Relaxed structures: Rb2Ag2HfS4

In Rb2Ag2HfS4, one Rb atom in 8 was replaced by Sr or Cs. All runs used one cell of 36 atoms, in which the atoms and the lattice relaxed.

Rb2Ag2HfS4 (started in C222), relaxed in r2SCAN+rVV10:
{"group": "C2", "cell": {"a": 6.031, "b": 13.317, "c": 6.008, "beta": 90.01}, "sites": [["Ag", "2a", 0, 0, 0], ["Ag", "2b", 0, 0.5, 0.5], ["Hf", "2a", 0, 0.5, 0], ["Rb", "4c", 0.25, 0.25, 0.2701], ["S", "4c", 0.2268, 0.3924, 0.7738], ["S", "4c", 0.2268, 0.6076, 0.2262]]}

Rb2Ag2HfS4 (C222), relaxed in HISS:
{"group": "C222", "cell": {"a": 6.136, "b": 13.557, "c": 6.104}, "sites": [["Ag", "2a", 0, 0, 0], ["Ag", "2c", 0, 0.5, 0.5], ["Hf", "2b", 0, 0.5, 0], ["Rb", "4k", 0.25, 0.25, 0.2644], ["S", "8l", 0.2218, 0.3951, 0.7779]]}

Sr substituting for Rb in Rb2Ag2HfS4 (C222), 1 in 8, spin-polarized, relaxed in r2SCAN:
36
Lattice="2.9257 -6.7841 6.1538 3.1401 6.7276 5.9826 -12.1173 -0.1944 -0.0105" pbc="T T T"
Hf -9.151 -0.125 0.034
Ag -6.127 -0.068 0.035
S -10.47 -1.586 1.397
S -4.438 -1.544 1.353
S -1.752 1.345 1.372
Ag -3.008 -0.158 3.05
Ag -9.171 -0.086 3.045
Rb -4.409 -3.633 4.335
Rb -1.337 3.18 4.341
Rb 1.416 -3.463 4.467
Rb -7.56 3.2 4.476
S -7.645 -1.582 4.669
S -4.309 1.336 4.724
S -1.657 -1.603 4.761
S 1.561 1.361 4.803
S -7.59 -5.342 4.914
Ag -6.057 -0.015 5.98
Hf 0.07 6.622 5.974
Hf -9.065 -0.186 6.065
Hf -3.039 -0.168 6.098
Ag 2.894 -6.768 6.161
Ag 0.054 -0.255 6.215
Sr -7.281 -3.284 7.154
S 1.979 -1.729 7.393
S -4.525 -1.586 7.403
S -7.742 1.262 7.448
S -4.957 -5.321 7.525
S -1.666 1.179 7.517
Rb -4.41 3.303 7.635
Rb 1.627 3.382 7.644
Rb -1.643 -3.54 7.796
Ag -3.221 -0.152 9.142
Ag 3.081 -0.113 9.09
S -1.725 -1.55 10.771
S 4.435 -1.539 10.757
S 1.631 1.254 10.757

Sr substituting for Rb in Rb2Ag2HfS4 (C222), 1 in 8, spin-polarized, relaxed in PBEsol:
36
Lattice="2.8935 -6.6426 6.0402 3.0863 6.6131 5.9096 -11.9322 -0.1744 -0.0173" pbc="T T T"
Hf -8.998 -0.121 0.023
Ag -0.025 0.023 0.023
S -10.329 -1.559 1.389
S -4.393 -1.499 1.357
S -1.69 1.353 1.373
Ag -9.015 -0.079 2.986
Ag -2.966 -0.125 3.001
Rb -4.361 -3.52 4.273
Rb -1.351 3.162 4.306
Rb 1.396 -3.374 4.388
Rb -7.435 3.166 4.409
S -7.52 -1.546 4.579
S -4.287 1.327 4.634
S -1.616 -1.564 4.651
S 1.529 1.373 4.679
S -7.47 -5.221 4.788
Ag -5.964 -0.041 5.927
Hf 0.074 6.523 5.902
Hf -8.932 -0.149 5.959
Hf -2.988 -0.144 6.003
Ag -3.125 -6.689 6.056
Ag 0.043 -0.216 6.062
Sr -7.2 -3.221 7.071
S 1.882 -1.659 7.295
S -4.455 -1.546 7.334
S -7.601 1.281 7.344
S -4.833 -5.196 7.397
S -1.603 1.208 7.397
Rb -4.363 3.241 7.521
Rb 1.573 3.307 7.53
Rb -1.599 -3.451 7.648
Ag 3.059 -0.107 8.947
Ag -3.116 -0.109 8.995
S -1.649 -1.507 10.581
S 4.404 -1.495 10.578
S 1.609 1.276 10.558

Sr substituting for Rb in Rb2Ag2HfS4 (C222), 1 in 8, spin-polarized, relaxed in r2SCAN+rVV10:
36
Lattice="2.9209 -6.667 6.0531 3.094 6.6525 5.9493 -11.9937 -0.1567 -0.0219" pbc="T T T"
Hf -9.04 -0.113 0.019
Ag -6.051 -0.03 0.055
S -1.681 1.36 1.344
S -10.371 -1.572 1.372
S -4.392 -1.515 1.353
Ag -9.057 -0.078 2.995
Ag -2.944 -0.123 3.007
Rb -4.404 -3.507 4.287
Rb -1.382 3.201 4.323
Rb 1.416 -3.37 4.379
Rb -7.458 3.196 4.405
S -7.565 -1.552 4.613
S -4.275 1.371 4.644
S -1.622 -1.568 4.698
S 1.548 1.396 4.702
S -7.483 -5.201 4.809
Ag -5.99 0.008 5.909
Hf 0.072 6.561 5.931
Hf -8.973 -0.119 5.976
Hf -2.999 -0.121 6.025
Ag 0.055 -0.205 6.131
Sr -7.259 -3.229 7.155
S 1.911 -1.671 7.323
S -4.478 -1.536 7.339
S -7.641 1.33 7.35
S -4.858 -5.186 7.412
S -1.626 1.247 7.426
Rb -4.396 3.266 7.582
Rb 1.568 3.323 7.598
Rb -1.581 -3.441 7.691
Ag -3.174 -0.092 9.034
Ag 3.045 -0.059 8.98
S -1.652 -1.49 10.631
S 4.401 -1.509 10.601
S 1.627 1.323 10.628
Ag 5.996 -0.029 11.971

Sr substituting for Rb in Rb2Ag2HfS4 (C222), 1 in 8, spin-polarized, relaxed in HSE06 (doubtful: this method may have relaxed the cell to another structure than the given one):
36
Lattice="2.9268 -7.2039 6.6546 3.311 6.6019 5.7911 -12.3283 -0.3478 -0.0691" pbc="T T T"
S -10.623 -1.768 1.28
S -1.845 1.154 1.449
S -8.122 1.312 1.44
Ag -9.438 -0.353 3.087
Ag -3.236 -0.35 3.091
Rb -1.17 2.779 4.315
Rb -7.385 2.727 4.404
Rb -4.318 -4.179 4.618
Rb 1.565 -3.993 4.827
S -7.822 -1.982 4.797
S -1.753 -1.867 4.785
S -4.459 0.985 4.922
S 1.594 1.093 5.05
S -1.568 -5.887 5.354
S -7.786 -5.814 5.448
Hf 0.17 6.415 5.752
Ag -6.191 -0.466 6.158
Hf -3.148 -0.549 6.211
Ag -0.015 -0.549 6.252
Hf 3.053 -0.339 6.268
Hf -6.416 -7.399 6.659
Ag -3.326 -7.314 6.665
S -1.199 4.914 7.032
Sr -7.25 -3.602 7.509
S -4.562 -2.045 7.499
S 1.911 -2.029 7.548
Rb -4.175 3.231 7.491
Rb 2.044 3.46 7.477
S -7.961 0.708 7.634
S -1.789 0.749 7.672
Rb -1.334 -3.661 7.99
Ag 3.103 -0.569 9.337
Ag -3.243 -0.64 9.35
S 4.545 -2.056 10.926
S -1.723 -2.072 10.989
Ag 6.189 -0.598 12.425

Sr substituting for Rb in Rb2Ag2HfS4 (C222), 1 in 8, spin-polarized, relaxed in HISS (doubtful: this method may have relaxed the cell to another structure than the given one):
36
Lattice="2.9299 -7.2273 6.7084 3.3258 6.5373 5.7413 -12.3262 -0.3578 -0.0866" pbc="T T T"
Hf -9.344 -0.21 -0.009
Ag -6.257 -0.105 0.036
S -1.828 1.104 1.435
S -8.144 1.302 1.434
Ag -9.431 -0.391 3.071
Ag -3.229 -0.388 3.082
Rb -7.306 2.655 4.346
Rb -1.165 2.691 4.307
Rb -4.296 -4.238 4.66
Rb 1.615 -4.03 4.844
S -7.824 -2.028 4.797
S -1.756 -1.905 4.783
S -4.443 0.935 4.924
S 1.596 1.051 5.055
S -1.569 -5.896 5.445
S -7.781 -5.838 5.51
Hf 0.184 6.337 5.688
Ag -6.19 -0.505 6.14
Hf -3.15 -0.605 6.208
Ag -0.017 -0.589 6.25
Hf 3.05 -0.377 6.267
S -7.291 4.753 6.989
S -1.175 4.838 6.961
Rb 2.095 3.424 7.433
S -4.565 -2.094 7.482
S 1.9 -2.06 7.536
Rb -4.132 3.18 7.458
Sr -7.241 -3.633 7.57
S -7.968 0.641 7.622
S -1.802 0.675 7.677
Rb -1.246 -3.663 8.001
Ag -3.267 -0.723 9.349
Ag 3.057 -0.6 9.337
S 4.536 -2.13 10.878
S -1.697 -2.133 10.973
Ag 6.21 -0.718 12.372

Cs substituting for Rb in Rb2Ag2HfS4 (C222), 1 in 8, relaxed in r2SCAN:
36
Lattice="3.0833 -6.8051 6.0794 3.017 6.7693 6.0727 -12.2002 0.0595 -0.0001" pbc="T T T"
S -10.526 -1.383 1.359
S -4.417 -1.419 1.363
S -7.75 1.432 1.352
S -1.686 1.449 1.369
Ag -9.149 0.041 3.036
Ag -3.06 0.016 3.038
Rb -4.544 -3.388 4.455
Rb 1.53 -3.393 4.459
Rb -7.613 3.402 4.454
Rb -1.565 3.417 4.458
S -7.798 -1.387 4.708
S -1.68 -1.411 4.704
S -4.426 1.448 4.71
S 1.691 1.425 4.721
Hf 0.027 -6.78 6.086
Ag 3.086 -6.79 6.087
Ag -6.101 0.018 6.076
Hf -3.05 0.018 6.068
Ag -0.009 0.021 6.074
Hf 3.044 -0.013 6.081
Hf -6.123 6.793 6.062
Ag -3.077 6.767 6.062
S -4.41 -1.419 7.427
S 1.646 -1.412 7.444
S -1.686 1.45 7.433
S -7.773 1.462 7.444
Rb -1.508 -3.383 7.683
Rb -4.595 3.405 7.706
Rb 1.515 3.395 7.682
Cs -7.604 -3.359 7.76
Ag -3.031 -0.005 9.104
Ag 3.036 -0.003 9.121
S -1.681 -1.454 10.779
S 4.413 -1.434 10.8
S -4.398 1.421 10.773
S 1.674 1.422 10.796

Cs substituting for Rb in Rb2Ag2HfS4 (C222), 1 in 8, relaxed in PBEsol:
36
Lattice="3.0268 -6.6852 5.9861 2.974 6.658 5.9821 -12.002 0.0473 0.0002" pbc="T T T"
S -10.377 -1.378 1.363
S -4.368 -1.408 1.363
S -7.606 1.415 1.356
S -1.634 1.429 1.37
Ag -9 0.031 2.991
Ag -3.008 0.012 2.991
Rb -4.478 -3.33 4.398
Rb 1.506 -3.336 4.4
Rb -7.494 3.345 4.395
Rb -1.53 3.354 4.399
S -7.643 -1.38 4.616
S -1.631 -1.4 4.614
S -4.376 1.43 4.616
S 1.638 1.41 4.624
Hf 0.022 -6.665 5.991
Ag 3.029 -6.675 5.993
Ag -6.002 0.018 5.983
Hf -3.001 0.016 5.977
Ag -0.007 0.016 5.984
Hf 2.996 -0.009 5.988
Hf -6.02 6.675 5.974
Ag -3.022 6.655 5.974
S -4.365 -1.404 7.338
S -1.635 1.432 7.344
S 1.602 -1.398 7.354
S -7.625 1.443 7.351
Cs -7.485 -3.308 7.626
Rb -1.488 -3.328 7.561
Rb -4.516 3.346 7.579
Rb 1.491 3.336 7.561
Ag -2.988 -0.002 8.968
Ag 2.99 0.002 8.982
S -1.631 -1.434 10.595
S 4.367 -1.416 10.61
S -4.355 1.409 10.591
S 1.624 1.41 10.609

Cs substituting for Rb in Rb2Ag2HfS4 (C222), 1 in 8, relaxed in r2SCAN+rVV10:
36
Lattice="3.049 -6.7053 6.0236 2.9932 6.6752 6.0178 -12.084 0.0498 -0.0002" pbc="T T T"
Hf -3.028 0.023 0.008
S -7.664 1.427 1.349
S -10.438 -1.393 1.358
S -4.386 -1.426 1.36
S -1.662 1.452 1.368
Ag -9.065 0.037 3.009
Ag -3.033 0.012 3.011
Rb -4.506 -3.34 4.398
Rb 1.514 -3.346 4.401
Rb -7.55 3.356 4.393
Rb -1.537 3.362 4.397
S -7.71 -1.395 4.653
S -1.651 -1.415 4.652
S -4.396 1.448 4.658
S 1.662 1.43 4.673
Ag 3.051 -6.685 6.036
Ag -6.042 0.013 6.02
Hf -3.02 0.017 6.012
Ag -0.009 0.02 6.02
Hf 3.016 -0.011 6.027
Hf -6.06 6.691 6.007
Ag -3.043 6.665 6.003
S -4.377 -1.424 7.368
S 1.619 -1.414 7.387
S -7.686 1.457 7.387
S -1.658 1.452 7.376
Rb -1.498 -3.338 7.633
Rb 1.503 3.346 7.635
Cs -7.533 -3.315 7.691
Rb -4.549 3.354 7.652
Ag -2.999 -0.007 9.021
Ag 3.008 -0.001 9.04
S -1.654 -1.459 10.672
S 4.386 -1.431 10.696
S -4.37 1.421 10.664
S 1.645 1.426 10.687

Cs substituting for Rb in Rb2Ag2HfS4 (C222), 1 in 8, relaxed in HSE06:
36
Lattice="3.1174 -6.8698 6.1318 3.0358 6.8241 6.1218 -12.3056 0.0733 -0.0004" pbc="T T T"
S -10.604 -1.371 1.357
S -4.443 -1.409 1.363
S -7.833 1.441 1.354
S -1.709 1.445 1.367
Ag -9.225 0.045 3.06
Ag -3.082 0.02 3.062
Rb -4.579 -3.417 4.521
Rb 1.547 -3.426 4.526
Rb -7.668 3.431 4.524
Rb -1.597 3.455 4.525
S -7.88 -1.379 4.761
S -1.711 -1.408 4.755
S -4.448 1.447 4.761
S 1.723 1.42 4.766
Ag -9.186 -6.789 6.13
Hf 0.036 -6.842 6.137
Ag -6.154 0.024 6.126
Hf -3.077 0.019 6.119
Ag -0.008 0.021 6.121
Hf 3.07 -0.017 6.13
Ag -3.111 6.835 6.116
Hf -6.184 6.859 6.112
S -4.439 -1.413 7.477
S 1.673 -1.413 7.493
S -1.713 1.445 7.484
S -7.853 1.467 7.493
Rb -1.515 -3.411 7.717
Rb -4.637 3.437 7.746
Rb 1.525 3.424 7.712
Cs -7.667 -3.383 7.818
Ag -3.062 -0.004 9.181
Ag 3.059 -0.005 9.195
S -1.708 -1.448 10.881
S 4.433 -1.441 10.894
S -4.421 1.422 10.876
S 1.705 1.415 10.899

Cs substituting for Rb in Rb2Ag2HfS4 (C222), 1 in 8, relaxed in HISS:
36
Lattice="3.1163 -6.8348 6.1227 3.0302 6.7859 6.1111 -12.2924 0.077 -0.0004" pbc="T T T"
S -7.828 1.438 1.349
S -10.588 -1.363 1.35
S -4.433 -1.402 1.356
S -1.709 1.441 1.361
Ag -9.215 0.047 3.055
Ag -3.079 0.021 3.057
Rb -4.57 -3.4 4.507
Rb 1.545 -3.408 4.512
Rb -7.657 3.412 4.509
Rb -1.598 3.437 4.511
S -7.878 -1.373 4.758
S -1.714 -1.402 4.751
S -4.441 1.442 4.758
S 1.726 1.414 4.762
Hf 0.039 -6.805 6.128
Ag -9.173 -6.748 6.12
Ag -6.149 0.022 6.117
Hf -3.075 0.019 6.11
Ag -0.009 0.022 6.11
Hf 3.066 -0.019 6.121
Hf -6.179 6.824 6.102
Ag -3.109 6.799 6.106
S -4.431 -1.409 7.462
S 1.673 -1.409 7.477
S -1.717 1.44 7.468
S -7.849 1.463 7.477
Rb -1.512 -3.392 7.71
Rb -4.634 3.419 7.74
Rb 1.524 3.406 7.703
Cs -7.658 -3.363 7.814
Ag -3.059 -0.005 9.166
Ag 3.055 -0.008 9.18
S -1.71 -1.443 10.867
S 4.423 -1.438 10.879
S -4.41 1.418 10.863
S 1.708 1.409 10.886
